Relaxed structures: Im-3m Ta(110) on I4/mmm Sr4P2O(101)

5 cells of Ta(110) on 1 of Sr4P2O(101), with [1-10] along [010]; the film is strained by +2.9% and +1.1% in the plane and −2.1% along its normal. The learned potential PET-MAD placed the film on the substrate, for up to three pairs of terminations. DFT then relaxed up to 6 Å on each side of the interface, with the rest of the substrate held and the rest of the film rigid, and the same atoms of each slab alone.

The interface (5 O, 10 P, 20 Sr and 25 Ta atoms), relaxed in r2SCAN+rVV10:
60
Lattice="4.796 0 0 -2.398 8.3265 0 0 0 46.08" pbc="T T F"
Sr 2.393 6.709 6.593
O -0.005 7.309 6.745
Sr 2.392 1.104 7.876
P 2.398 4.094 8.494
Sr 0 5.967 8.791
P 2.393 8.296 9.512
Sr -0.002 2.881 10.497
O 0 5.609 11.216
Sr 2.397 5.599 11.215
Sr 0 8.198 12.004
P 2.398 2.771 12.876
Sr 0 4.834 13.497
P 2.398 6.898 14.117
Sr 0 1.471 14.989
O 0 4.144 15.793
Sr 2.398 4.144 15.793
Sr 0 6.816 16.597
P 2.398 1.39 17.469
Sr 0 3.453 18.09
P 2.398 5.516 18.71
Sr 0 0.09 19.582
O 0 2.762 20.386
Sr 2.398 2.762 20.386
Sr 0 5.435 21.19
P 2.398 0.008 22.062
Sr 0 2.072 22.682
P 2.399 4.128 23.286
Sr 2.399 7.085 24.063
Sr 2.397 1.344 25.051
O -0.001 1.626 25.137
Sr 0.002 4.09 25.405
P 0.002 6.947 26.181
Sr -0.006 0.789 27.598
Sr 2.402 5.677 27.748
P 2.384 2.751 28.599
Ta -0.015 2.814 30.387
Ta 2.386 1.049 30.517
Ta 2.392 4.479 30.608
Ta -0.007 6.165 30.583
Ta 2.39 7.732 30.68
Ta -0.014 1.153 32.745
Ta -0.003 4.412 32.723
Ta 2.391 2.762 32.751
Ta 2.396 6.095 32.827
Ta -0.012 7.779 32.802
Ta 2.396 1.106 35.039
Ta -0.002 2.772 35.039
Ta 2.396 4.437 35.039
Ta -0.002 6.102 35.039
Ta 2.396 7.768 35.039
Ta 0 1.105 37.363
Ta 2.398 2.771 37.363
Ta 0 4.436 37.363
Ta 2.398 6.101 37.363
Ta 0 7.766 37.363
Ta 2.405 1.103 39.518
Ta 0.007 2.769 39.518
Ta 2.405 4.434 39.518
Ta 0.007 6.099 39.518
Ta 2.405 7.765 39.518

The slab of I4/mmm Sr4P2O(101) alone (5 O, 10 P and 20 Sr atoms), relaxed in r2SCAN+rVV10:
35
Lattice="4.796 0 0 -2.398 8.3265 0 0 0 34.56" pbc="T T F"
Sr 2.393 6.709 6.503
O -0.005 7.309 6.654
Sr 2.392 1.104 7.785
P 2.398 4.094 8.403
Sr 0 5.967 8.7
P 2.393 8.296 9.421
Sr -0.002 2.881 10.406
O 0 5.609 11.125
Sr 2.397 5.599 11.124
Sr 0 8.198 11.914
P 2.398 2.771 12.786
Sr 0 4.834 13.406
P 2.398 6.898 14.027
Sr 0 1.471 14.899
O 0 4.144 15.703
Sr 2.398 4.144 15.703
Sr 0 6.816 16.507
P 2.398 1.39 17.379
Sr 0 3.453 17.999
P 2.398 5.516 18.62
Sr 0 0.09 19.492
O 0 2.762 20.296
Sr 2.398 2.762 20.296
Sr 0 5.435 21.099
P 2.398 0.008 21.971
Sr 0 2.072 22.592
P 2.398 4.197 23.132
Sr 2.4 7.138 24.101
Sr 2.398 1.373 24.889
O 0 1.369 24.956
Sr -0.002 4.122 25.452
P -0.004 7.038 26.617
Sr 0.002 1.152 27.413
P 2.399 3.034 27.359
Sr 2.394 5.751 28.032

The strained slab of Im-3m Ta(110) alone (25 Ta atoms), relaxed in r2SCAN+rVV10:
25
Lattice="4.796 0 0 -2.398 8.3265 0 0 0 22.4" pbc="T T F"
Ta 2.386 1.093 6.749
Ta -0.012 2.758 6.749
Ta 2.387 4.423 6.748
Ta -0.012 6.089 6.749
Ta 2.386 7.754 6.748
Ta -0.012 1.093 8.926
Ta 2.386 2.758 8.926
Ta -0.012 4.423 8.926
Ta 2.386 6.089 8.926
Ta -0.012 7.754 8.926
Ta 2.385 1.093 11.201
Ta -0.012 2.758 11.201
Ta 2.386 4.423 11.201
Ta -0.012 6.089 11.201
Ta 2.385 7.754 11.201
Ta -0.011 1.092 13.524
Ta 2.387 2.757 13.524
Ta -0.011 4.422 13.524
Ta 2.387 6.088 13.524
Ta -0.011 7.753 13.524
Ta 2.394 1.09 15.68
Ta -0.004 2.755 15.68
Ta 2.394 4.42 15.68
Ta -0.004 6.086 15.68
Ta 2.394 7.751 15.68

The interface (5 O, 10 P, 20 Sr and 25 Ta atoms), relaxed in r2SCAN+rVV10:
60
Lattice="4.796 0 0 -2.398 8.3265 0 0 0 48" pbc="T T F"
Sr 2.384 1.209 7.42
Sr 0.002 5.806 8.049
P 2.399 3.919 8.106
P 2.385 8.236 8.866
Sr -0.004 2.813 10.014
O -0.002 5.59 10.538
Sr 2.397 5.558 10.6
Sr -0.002 8.115 11.36
P 2.398 2.771 12.282
Sr 0 4.834 12.903
P 2.398 6.898 13.523
Sr 0 1.471 14.396
O 0 4.144 15.199
Sr 2.398 4.144 15.199
Sr 0 6.816 16.003
P 2.398 1.39 16.875
Sr 0 3.453 17.496
P 2.398 5.516 18.116
Sr 0 0.09 18.988
O 0 2.762 19.792
Sr 2.398 2.762 19.792
Sr 0 5.435 20.596
P 2.398 0.008 21.468
Sr 0 2.072 22.088
P 2.398 4.135 22.709
Sr 2.398 7.035 23.581
O 0 1.13 24.345
Sr 2.398 1.357 24.32
Sr 0 4.158 25.204
P 0 7.022 26.313
Sr -0.001 0.825 26.689
P 2.397 2.898 26.894
Sr 2.401 5.658 28.154
Sr 2.398 0.604 28.882
O 2.395 8.12 29.262
Ta 2.401 7.901 31.183
Ta 0.022 2.991 31.669
Ta 2.421 4.565 31.652
Ta 0.016 6.227 31.667
Ta 2.389 1.263 31.872
Ta 0.013 1.265 33.798
Ta 2.4 6.274 33.8
Ta 2.409 2.98 33.903
Ta 0.013 4.612 33.871
Ta 0.009 7.896 33.868
Ta 2.408 1.283 36.125
Ta 0.01 2.948 36.125
Ta 2.408 4.614 36.125
Ta 0.01 6.279 36.125
Ta 2.408 7.944 36.125
Ta 0.012 1.282 38.449
Ta 2.41 2.947 38.449
Ta 0.012 4.612 38.449
Ta 2.41 6.278 38.449
Ta 0.012 7.943 38.449
Ta 2.417 1.28 40.604
Ta 0.019 2.945 40.604
Ta 2.417 4.61 40.604
Ta 0.019 6.276 40.604
Ta 2.417 7.941 40.604

The slab of I4/mmm Sr4P2O(101) alone (5 O, 10 P and 20 Sr atoms), relaxed in r2SCAN+rVV10:
35
Lattice="4.796 0 0 -2.398 8.3265 0 0 0 35.84" pbc="T T F"
Sr 2.384 1.209 7.136
P 2.399 3.919 7.822
Sr 0.002 5.806 7.765
P 2.385 8.236 8.582
Sr -0.004 2.813 9.73
O -0.002 5.59 10.254
Sr 2.397 5.558 10.316
Sr -0.002 8.115 11.076
P 2.398 2.771 11.998
Sr 0 4.834 12.619
P 2.398 6.898 13.239
Sr 0 1.471 14.112
O 0 4.144 14.915
Sr 2.398 4.144 14.915
Sr 0 6.816 15.719
P 2.398 1.39 16.591
Sr 0 3.453 17.212
P 2.398 5.516 17.832
Sr 0 0.09 18.704
O 0 2.762 19.508
Sr 2.398 2.762 19.508
Sr 0 5.435 20.312
P 2.398 0.008 21.184
Sr 0 2.072 21.805
P 2.398 4.135 22.425
Sr 2.398 7.035 23.297
O 0 1.312 24.1
Sr 2.398 1.319 24.099
Sr 0 4.02 24.806
P 0.001 6.949 25.784
Sr 0 0.933 26.516
P 2.399 2.801 26.821
Sr 2.399 5.793 27.394
O 2.399 7.894 28.58
Sr 2.399 0.182 28.682
